Relaxed crystal structures

Bi4Au3O12 (Im-3), relaxed in r2SCAN:
{"group": "Im-3", "cell": {"a": 8.281}, "sites": [["Bi", "8c", 0.25, 0.25, 0.25], ["Au", "6b", 0, 0.5, 0.5], ["O", "24g", 0, 0.1686, 0.3271]]}
